Relaxed structures: Pmn21 WTe2(001) on Fd-3m NdMg2(111)

3 cells of WTe2(001) on 2 of NdMg2(111), with [010] along [10-1]; the film is strained by +1.0% and −2.6% in the plane and +1.0% along its normal. The learned potential PET-MAD placed the film on the substrate, for up to three pairs of terminations. DFT then relaxed up to 6 Å on each side of the interface, with the rest of the substrate held and the rest of the film rigid, and the same atoms of each slab alone.

The interface (24 Mg, 12 Nd, 24 Te and 12 W atoms), relaxed in r2SCAN+rVV10:
72
Lattice="6.1185 0 0 0 10.5976 0 0 0 40.32" pbc="T T F"
Mg 1.524 0.881 6.991
Mg 4.567 0.88 6.99
Mg 3.047 3.517 6.995
Mg 1.508 6.179 6.99
Mg 4.583 6.18 6.991
Mg 6.106 8.816 6.995
Nd 6.104 3.526 8.814
Nd 3.045 8.825 8.814
Mg 3.054 1.761 9.467
Mg 6.113 7.06 9.467
Nd 6.112 0.003 10.01
Nd 3.053 5.302 10.01
Mg 3.059 0 11.966
Mg 1.53 2.649 11.966
Mg 4.589 2.649 11.966
Mg 0 5.299 11.966
Mg 1.53 7.948 11.966
Mg 4.589 7.948 11.966
Nd 0 0 13.84
Nd 3.059 5.299 13.84
Mg 0 3.533 14.464
Mg 3.059 8.831 14.464
Nd 3.076 1.79 15.113
Nd 6.101 7.084 15.128
Mg 4.564 4.439 16.906
Mg 3.056 7.069 16.893
Mg 4.662 9.739 16.863
Mg 6.111 1.772 16.975
Mg 1.488 4.436 16.962
Mg 1.558 9.735 16.987
Nd 2.986 1.817 18.998
Nd 0.012 7.018 19.233
Mg 3.041 5.338 19.344
Mg 0.072 0.032 19.538
Nd 3.369 8.862 19.661
Nd 5.956 3.539 19.828
Te 2.346 3.553 21.697
Te 2.138 7.011 21.689
Te 2.213 0.143 21.768
Te 5.26 5.384 22.316
Te 5.272 8.846 22.271
Te 5.25 1.8 22.403
W 2.842 5.334 23.718
W 2.826 8.775 23.678
W 2.845 1.925 23.791
W 0.651 0.051 23.906
W 0.651 3.585 23.881
W 0.649 7.097 23.906
Te 4.278 0.015 25.246
Te 4.344 3.611 25.34
Te 4.313 7.111 25.302
Te 1.199 1.818 25.901
Te 1.234 5.337 25.885
Te 1.244 8.872 25.869
Te 3.962 1.812 28.943
Te 3.962 5.345 28.943
Te 3.962 8.877 28.943
Te 0.925 0.05 29.559
Te 0.925 3.583 29.559
Te 0.925 7.115 29.559
W 3.376 0.045 30.927
W 3.376 3.578 30.927
W 3.376 7.11 30.927
W 5.54 1.811 31.15
W 5.54 5.343 31.15
W 5.54 8.876 31.15
Te 1.864 1.807 32.529
Te 1.864 5.34 32.529
Te 1.864 8.872 32.529
Te 4.95 0.044 33.133
Te 4.95 3.577 33.133
Te 4.95 7.109 33.133

The slab of Fd-3m NdMg2(111) alone (24 Mg and 12 Nd atoms), relaxed in r2SCAN+rVV10:
36
Lattice="6.1185 0 0 0 10.5976 0 0 0 26.88" pbc="T T F"
Mg 1.524 0.881 6.959
Mg 4.567 0.88 6.958
Mg 3.047 3.517 6.962
Mg 1.508 6.179 6.958
Mg 4.583 6.18 6.959
Mg 6.106 8.816 6.962
Nd 6.104 3.526 8.782
Nd 3.045 8.825 8.782
Mg 3.054 1.761 9.435
Mg 6.113 7.06 9.435
Nd 6.112 0.003 9.978
Nd 3.053 5.302 9.978
Mg 3.059 0 11.934
Mg 1.53 2.649 11.934
Mg 4.589 2.649 11.934
Mg 0 5.299 11.934
Mg 1.53 7.948 11.934
Mg 4.589 7.948 11.934
Nd 0 0 13.807
Nd 3.059 5.299 13.807
Mg 0 3.533 14.432
Mg 3.059 8.831 14.432
Nd 3.059 1.771 15.049
Nd 0 7.07 15.049
Mg 0.002 1.771 16.955
Mg 1.531 4.426 16.95
Mg 4.591 4.426 16.95
Mg 3.061 7.07 16.955
Mg 1.532 9.724 16.95
Mg 4.59 9.724 16.95
Nd 3.061 1.782 18.761
Nd 0.002 7.081 18.761
Mg 0.002 -0.001 19.556
Mg 3.062 5.298 19.556
Nd 0.003 3.539 19.859
Nd 3.062 8.838 19.859

The strained slab of Pmn21 WTe2(001) alone (24 Te and 12 W atoms), relaxed in r2SCAN+rVV10:
36
Lattice="6.1185 0 0 0 10.5976 0 0 0 25.6" pbc="T T F"
Te 1.888 3.527 7.076
Te 1.892 7.058 7.074
Te 1.89 10.593 7.078
Te 4.909 1.762 7.684
Te 4.91 5.291 7.681
Te 4.911 8.826 7.684
W 2.473 1.764 9.05
W 2.474 5.294 9.047
W 2.474 8.821 9.046
W 0.301 0 9.275
W 0.3 3.526 9.275
W 0.302 7.055 9.272
Te 3.983 3.528 10.63
Te 3.984 7.058 10.627
Te 3.982 10.591 10.627
Te 0.886 8.825 11.247
Te 0.884 1.762 11.253
Te 0.887 5.293 11.25
Te 3.741 1.759 14.311
Te 3.741 5.292 14.311
Te 3.741 8.824 14.311
Te 0.704 3.53 14.927
Te 0.704 7.062 14.927
Te 0.704 10.595 14.927
W 3.155 3.525 16.295
W 3.155 7.057 16.295
W 3.155 10.59 16.295
W 5.319 1.758 16.518
W 5.319 5.29 16.518
W 5.319 8.823 16.518
Te 1.643 1.754 17.897
Te 1.643 5.287 17.897
Te 1.643 8.819 17.897
Te 4.729 3.524 18.501
Te 4.729 7.057 18.501
Te 4.729 10.589 18.501

The interface (24 Mg, 12 Nd, 24 Te and 12 W atoms), relaxed in r2SCAN+rVV10:
72
Lattice="6.1185 0 0 0 10.5976 0 0 0 40.32" pbc="T T F"
Nd 3.053 1.756 6.919
Nd 6.112 7.055 6.919
Mg 3.052 5.294 7.247
Mg 6.112 10.592 7.247
Nd 0.001 3.53 7.995
Nd 3.06 8.829 7.995
Mg 1.53 0.879 9.868
Mg 4.589 0.881 9.871
Mg 3.062 3.53 9.865
Mg 1.53 6.18 9.871
Mg 4.59 6.177 9.868
Mg 0.003 8.829 9.865
Nd 0 3.533 11.772
Nd 3.059 8.831 11.772
Mg 3.059 1.766 12.396
Mg 0 7.065 12.396
Nd 0 0 13.021
Nd 3.059 5.299 13.021
Mg 3.059 0 14.894
Mg 1.53 2.649 14.894
Mg 4.589 2.649 14.894
Mg 0 5.299 14.894
Mg 1.53 7.948 14.894
Mg 4.589 7.948 14.894
Nd 3.057 5.325 16.821
Nd 6.111 10.549 16.761
Mg 6.117 3.585 17.298
Mg 3.048 8.787 17.383
Nd 3.028 1.778 17.913
Nd 6.09 7.094 18.236
Mg 6.088 1.718 19.553
Mg 4.487 4.417 19.638
Mg 1.577 4.439 19.7
Mg 1.529 9.753 19.742
Mg 4.543 9.768 19.751
Mg 3.083 7.079 19.986
Te 5.987 7.065 21.723
Te 5.947 3.569 21.941
Te 6.053 0.055 22.117
Te 2.845 5.287 22.497
Te 2.867 1.834 22.576
Te 2.93 8.87 22.558
W 0.436 5.356 23.886
W 0.449 8.638 23.876
W 0.444 1.989 24.009
W 4.398 6.974 24.013
W 4.35 3.586 24.14
W 4.378 0.167 24.156
Te 1.841 0.018 25.414
Te 1.979 7.068 25.479
Te 1.932 3.637 25.582
Te 4.928 8.831 25.995
Te 4.979 5.354 26.098
Te 4.926 1.853 26.166
Te 1.578 1.823 29.165
Te 1.578 5.355 29.165
Te 1.578 8.888 29.165
Te 4.66 0.061 29.78
Te 4.66 3.593 29.78
Te 4.66 7.126 29.78
W 0.992 0.056 31.148
W 0.992 3.588 31.148
W 0.992 7.121 31.148
W 3.156 1.821 31.371
W 3.156 5.354 31.371
W 3.156 8.886 31.371
Te 5.598 1.818 32.75
Te 5.598 5.35 32.75
Te 5.598 8.883 32.75
Te 2.566 0.055 33.355
Te 2.566 3.587 33.355
Te 2.566 7.12 33.355

The slab of Fd-3m NdMg2(111) alone (24 Mg and 12 Nd atoms), relaxed in r2SCAN+rVV10:
36
Lattice="6.1185 0 0 0 10.5976 0 0 0 26.88" pbc="T T F"
Nd 3.053 1.756 6.961
Nd 6.112 7.055 6.961
Mg 3.052 5.294 7.289
Mg 6.112 10.592 7.289
Nd 0.001 3.53 8.037
Nd 3.06 8.829 8.037
Mg 1.53 0.879 9.91
Mg 4.589 0.881 9.913
Mg 3.062 3.53 9.907
Mg 1.53 6.18 9.913
Mg 4.59 6.177 9.91
Mg 0.003 8.829 9.907
Nd 0 3.533 11.814
Nd 3.059 8.831 11.814
Mg 3.059 1.766 12.438
Mg 0 7.065 12.438
Nd 0 0 13.063
Nd 3.059 5.299 13.063
Mg 3.059 0 14.936
Mg 1.53 2.649 14.936
Mg 4.589 2.649 14.936
Mg 0 5.299 14.936
Mg 1.53 7.948 14.936
Mg 4.589 7.948 14.936
Nd 3.058 5.282 16.959
Nd 6.117 10.582 16.958
Mg 6.117 3.538 17.432
Mg 3.058 8.837 17.433
Nd 3.058 1.788 17.987
Nd 6.117 7.087 17.988
Mg 6.117 1.785 19.891
Mg 1.516 4.416 19.897
Mg 4.599 4.417 19.897
Mg 3.058 7.083 19.892
Mg 1.54 9.715 19.898
Mg 4.575 9.715 19.898
